Relaxed structures: Cd(0001) on HfO2(111) (baddeleyite structure)

The metal film is strained to fit the substrate, and the learned potential PET-MAD placed it. DFT then relaxed the substrate's upper half and the film's two nearest planes, with the rest of the film rigid.

The interface (72 Cd, 36 Hf and 72 O atoms), relaxed in r2SCAN+rVV10:
180
Lattice="4.1654 6.7019 0 -17.6345 6.7019 0 0 0 29.8193" pbc="T T F"
O -3.96 3.54 5.5
O -14.328 10.242 5.5
O -7.062 10.242 5.5
O -1.061 2.864 5.762
O -13.52 5.406 5.832
O -6.254 5.406 5.832
O 1.013 5.406 5.832
O -11.429 9.566 5.762
O -4.162 9.566 5.762
O -9.721 6.222 6.024
O -2.455 6.222 6.024
O -12.822 12.924 6.024
Hf -11.572 5.239 6.432
Hf -4.305 5.239 6.432
Hf 2.962 5.239 6.432
Hf -8.006 4.831 6.505
Hf -0.739 4.831 6.505
Hf -11.107 11.533 6.505
Hf -2.942 2.302 6.684
Hf -13.31 9.004 6.684
Hf -6.043 9.004 6.684
Hf 0.366 1.568 6.77
Hf -10.001 8.27 6.77
Hf -2.735 8.27 6.77
O -1.537 0.674 7.08
O -11.905 7.376 7.08
O -4.638 7.376 7.08
O -15.217 8.268 7.152
O -7.951 8.268 7.152
O -0.684 8.268 7.152
O -9.922 4.088 7.614
O -2.656 4.088 7.614
O -13.024 10.79 7.614
O -6.973 3.426 7.744
O 0.294 3.426 7.744
O -10.074 10.128 7.744
O -15.027 5.786 8.301
O -7.76 5.786 8.301
O -0.493 5.786 8.301
O -12.094 5.121 8.471
O -4.828 5.121 8.471
O 2.439 5.121 8.471
O 0.431 0.906 8.705
O -9.937 7.608 8.705
O -2.671 7.608 8.705
O -2.926 1.839 8.887
O -13.294 8.54 8.887
O -6.028 8.54 8.887
Hf -11.804 7.081 9.336
Hf -4.538 7.081 9.336
Hf 2.729 7.081 9.336
Hf -15.197 7.572 9.251
Hf -7.93 7.572 9.251
Hf -0.664 7.572 9.251
Hf -6.686 4.411 9.484
Hf 0.58 4.411 9.484
Hf -9.787 11.113 9.484
Hf -3.276 3.913 9.629
Hf -13.642 10.614 9.631
Hf -6.382 10.617 9.625
O -5.143 2.948 9.947
O -8.246 9.646 9.947
O -15.51 9.649 9.952
O -8.543 3.882 10.139
O -11.641 10.584 10.15
O -1.272 3.884 10.152
O -6.389 6.359 10.345
O -13.657 6.359 10.351
O 0.872 6.362 10.356
O -10.72 5.714 10.52
O -3.459 5.705 10.529
O -13.841 12.407 10.536
O -1.103 1.381 11.08
O -11.501 8.075 11.087
O -4.239 8.072 11.081
O -15.812 7.42 11.22
O -8.542 7.412 11.215
O -1.282 7.427 11.219
O -3.255 3.192 11.706
O -6.572 4.101 11.739
O -13.619 9.919 11.707
O -6.356 9.937 11.695
O -9.665 10.802 11.749
O 0.709 4.105 11.766
Hf -5.169 2.527 12.145
Hf -1.207 3.207 12.102
Hf -15.513 9.214 12.147
Hf -8.248 9.209 12.144
Hf -11.566 9.901 12.103
Hf -4.316 9.907 12.085
Hf -10.437 6.654 12.314
Hf -3.189 6.655 12.322
Hf 4.093 6.653 12.319
Hf -14.158 6.203 12.383
Hf -6.902 6.221 12.375
Hf 0.334 6.224 12.386
O -8.766 5.273 12.749
O -1.517 5.268 12.718
O -11.874 11.974 12.734
O -12.204 6.094 12.966
O -4.959 6.089 12.951
O 2.294 6.17 12.986
O 0.262 1.905 13.08
O -10.095 8.604 13.056
O -2.883 8.625 13.063
O -14.495 7.911 13.333
O -7.211 7.934 13.319
O -0.054 7.917 13.366
Cd 0.403 1.91 15.576
Cd -8.408 5.261 15.616
Cd 2.216 6.728 15.624
Cd -3.657 8.978 15.624
Cd -2.495 3.039 15.714
Cd -5.445 4.16 15.707
Cd -11.375 6.371 15.721
Cd -6.028 7.133 15.678
Cd -14.286 7.493 15.679
Cd -0.725 7.871 15.653
Cd -9.03 8.237 15.682
Cd -6.611 10.105 15.71
Cd -9.57 11.2 15.736
Cd -12.498 12.312 15.692
Cd -0.147 4.88 15.769
Cd -11.947 9.35 15.783
Cd -14.858 10.457 15.776
Cd -3.082 6.01 15.861
Cd -4.277 2.738 18.347
Cd -7.244 3.858 18.35
Cd -1.338 1.612 18.369
Cd 1.001 3.472 18.384
Cd -1.912 4.6 18.377
Cd -10.156 4.971 18.354
Cd -4.887 5.716 18.357
Cd -13.104 6.083 18.367
Cd 0.453 6.476 18.37
Cd -7.809 6.833 18.36
Cd -16.055 7.208 18.358
Cd -2.503 7.612 18.413
Cd -10.743 7.961 18.399
Cd -5.445 8.699 18.376
Cd -13.698 9.059 18.383
Cd -8.373 9.813 18.371
Cd -11.331 10.944 18.369
Cd -14.271 12.05 18.359
Cd 0.42 1.892 20.97
Cd -2.519 3.009 20.97
Cd -5.458 4.126 20.97
Cd -0.15 4.871 20.97
Cd -8.397 5.243 20.97
Cd -3.09 5.988 20.97
Cd -11.336 6.36 20.97
Cd 2.218 6.733 20.97
Cd -6.029 7.105 20.97
Cd -14.275 7.477 20.97
Cd -0.721 7.85 20.97
Cd -8.968 8.222 20.97
Cd -3.66 8.967 20.97
Cd -11.907 9.339 20.97
Cd -6.6 10.084 20.97
Cd -14.846 10.456 20.97
Cd -9.539 11.201 20.97
Cd -12.478 12.318 20.97
Cd -1.349 1.644 23.756
Cd -4.288 2.761 23.756
Cd 1.02 3.506 23.756
Cd -7.227 3.878 23.756
Cd -1.92 4.623 23.756
Cd -10.166 4.995 23.756
Cd -4.859 5.74 23.756
Cd -13.105 6.112 23.756
Cd 0.449 6.484 23.756
Cd -7.798 6.857 23.756
Cd -16.044 7.229 23.756
Cd -2.491 7.601 23.756
Cd -10.737 7.974 23.756
Cd -5.429 8.718 23.756
Cd -13.676 9.091 23.756
Cd -8.369 9.835 23.756
Cd -11.308 10.952 23.756
Cd -14.247 12.069 23.756

The substrate's slab alone (36 Hf and 72 O atoms), relaxed in r2SCAN+rVV10:
108
Lattice="4.1654 6.7019 0 -17.6345 6.7019 0 0 0 29.8193" pbc="T T F"
O -3.96 3.54 5.5
O -14.328 10.242 5.5
O -7.062 10.242 5.5
O -1.061 2.864 5.762
O -13.52 5.406 5.832
O -6.254 5.406 5.832
O 1.013 5.406 5.832
O -11.429 9.566 5.762
O -4.162 9.566 5.762
O -9.721 6.222 6.024
O -2.455 6.222 6.024
O -12.822 12.924 6.024
Hf -11.572 5.239 6.432
Hf -4.305 5.239 6.432
Hf 2.962 5.239 6.432
Hf -8.006 4.831 6.505
Hf -0.739 4.831 6.505
Hf -11.107 11.533 6.505
Hf -2.942 2.302 6.684
Hf -13.31 9.004 6.684
Hf -6.043 9.004 6.684
Hf 0.366 1.568 6.77
Hf -10.001 8.27 6.77
Hf -2.735 8.27 6.77
O -1.537 0.674 7.08
O -11.905 7.376 7.08
O -4.638 7.376 7.08
O -15.217 8.268 7.152
O -7.951 8.268 7.152
O -0.684 8.268 7.152
O -9.922 4.088 7.614
O -2.656 4.088 7.614
O -13.024 10.79 7.614
O -6.973 3.426 7.744
O 0.294 3.426 7.744
O -10.074 10.128 7.744
O -15.027 5.786 8.301
O -7.76 5.786 8.301
O -0.493 5.786 8.301
O -12.094 5.121 8.471
O -4.828 5.121 8.471
O 2.439 5.121 8.471
O 0.431 0.906 8.705
O -9.937 7.608 8.705
O -2.671 7.608 8.705
O -2.926 1.839 8.887
O -13.294 8.54 8.887
O -6.028 8.54 8.887
Hf -11.804 7.081 9.336
Hf -4.538 7.081 9.336
Hf 2.729 7.081 9.336
Hf -15.197 7.572 9.251
Hf -7.93 7.572 9.251
Hf -0.664 7.572 9.251
Hf -6.686 4.411 9.484
Hf 0.58 4.411 9.484
Hf -9.787 11.113 9.484
Hf -3.291 3.911 9.625
Hf -13.659 10.613 9.625
Hf -6.392 10.613 9.625
O -5.147 2.938 9.939
O -15.515 9.639 9.939
O -8.248 9.639 9.939
O -8.543 3.876 10.134
O -1.277 3.876 10.134
O -11.645 10.578 10.134
O -13.661 6.367 10.354
O -6.395 6.367 10.354
O 0.872 6.367 10.354
O -10.73 5.709 10.532
O -3.463 5.709 10.532
O -13.831 12.411 10.532
O -1.146 1.36 11.09
O -11.514 8.062 11.09
O -4.247 8.062 11.09
O -15.834 7.399 11.213
O -8.567 7.399 11.213
O -1.3 7.399 11.213
O -3.259 3.23 11.7
O -6.566 4.105 11.739
O 0.701 4.105 11.739
O -13.626 9.932 11.7
O -6.36 9.932 11.7
O -9.667 10.807 11.739
Hf -5.168 2.476 12.145
Hf -1.201 3.216 12.067
Hf -15.536 9.178 12.145
Hf -8.269 9.178 12.145
Hf -11.568 9.918 12.067
Hf -4.302 9.918 12.067
Hf -10.477 6.659 12.324
Hf -3.21 6.659 12.324
Hf 4.056 6.659 12.324
Hf -14.172 6.244 12.393
Hf -6.906 6.244 12.393
Hf 0.361 6.244 12.393
O -8.75 5.262 12.806
O -1.483 5.262 12.806
O -11.851 11.964 12.806
O -12.226 6.079 13.001
O -4.96 6.079 13.001
O 2.307 6.079 13.001
O 0.22 1.923 13.073
O -10.148 8.624 13.073
O -2.882 8.625 13.073
O -14.517 7.942 13.326
O -7.25 7.942 13.326
O 0.017 7.942 13.326

The strained film alone (72 Cd atoms), relaxed in r2SCAN+rVV10:
72
Lattice="4.1654 6.7019 0 -17.6345 6.7019 0 0 0 29.8193" pbc="T T F"
Cd 0.478 2.016 15.852
Cd -2.461 3.133 15.852
Cd -5.4 4.25 15.852
Cd -0.093 4.994 15.852
Cd -8.339 5.367 15.852
Cd -3.032 6.111 15.852
Cd -11.278 6.484 15.852
Cd 2.276 6.856 15.852
Cd -5.971 7.228 15.852
Cd -14.217 7.601 15.852
Cd -0.663 7.973 15.852
Cd -8.91 8.345 15.852
Cd -3.602 9.09 15.852
Cd -11.849 9.462 15.852
Cd -6.542 10.207 15.852
Cd -14.788 10.579 15.852
Cd -9.481 11.324 15.852
Cd -12.42 12.441 15.852
Cd -1.287 1.728 18.533
Cd -4.226 2.845 18.533
Cd 1.081 3.59 18.533
Cd -7.165 3.962 18.533
Cd -1.858 4.707 18.533
Cd -10.104 5.079 18.533
Cd -4.797 5.824 18.533
Cd -13.043 6.197 18.533
Cd 0.51 6.569 18.533
Cd -7.736 6.941 18.533
Cd -15.982 7.314 18.533
Cd -2.429 7.686 18.533
Cd -10.675 8.058 18.533
Cd -5.368 8.803 18.533
Cd -13.614 9.175 18.533
Cd -8.307 9.92 18.533
Cd -11.246 11.037 18.533
Cd -14.185 12.154 18.533
Cd 0.478 1.999 21.139
Cd -2.461 3.116 21.139
Cd -5.4 4.233 21.139
Cd -0.093 4.977 21.139
Cd -8.339 5.35 21.139
Cd -3.032 6.094 21.139
Cd -11.278 6.467 21.139
Cd 2.276 6.839 21.139
Cd -5.971 7.211 21.139
Cd -14.217 7.584 21.139
Cd -0.664 7.956 21.139
Cd -8.91 8.328 21.139
Cd -3.603 9.073 21.139
Cd -11.849 9.445 21.139
Cd -6.542 10.19 21.139
Cd -14.788 10.562 21.139
Cd -9.481 11.307 21.139
Cd -12.42 12.424 21.139
Cd -1.291 1.75 23.924
Cd -4.23 2.868 23.924
Cd 1.077 3.612 23.924
Cd -7.169 3.985 23.924
Cd -1.862 4.729 23.924
Cd -10.108 5.101 23.924
Cd -4.801 5.846 23.924
Cd -13.047 6.218 23.924
Cd 0.506 6.591 23.924
Cd -7.74 6.963 23.924
Cd -15.986 7.335 23.924
Cd -2.433 7.708 23.924
Cd -10.679 8.08 23.924
Cd -5.372 8.825 23.924
Cd -13.618 9.197 23.924
Cd -8.311 9.942 23.924
Cd -11.25 11.059 23.924
Cd -14.189 12.176 23.924
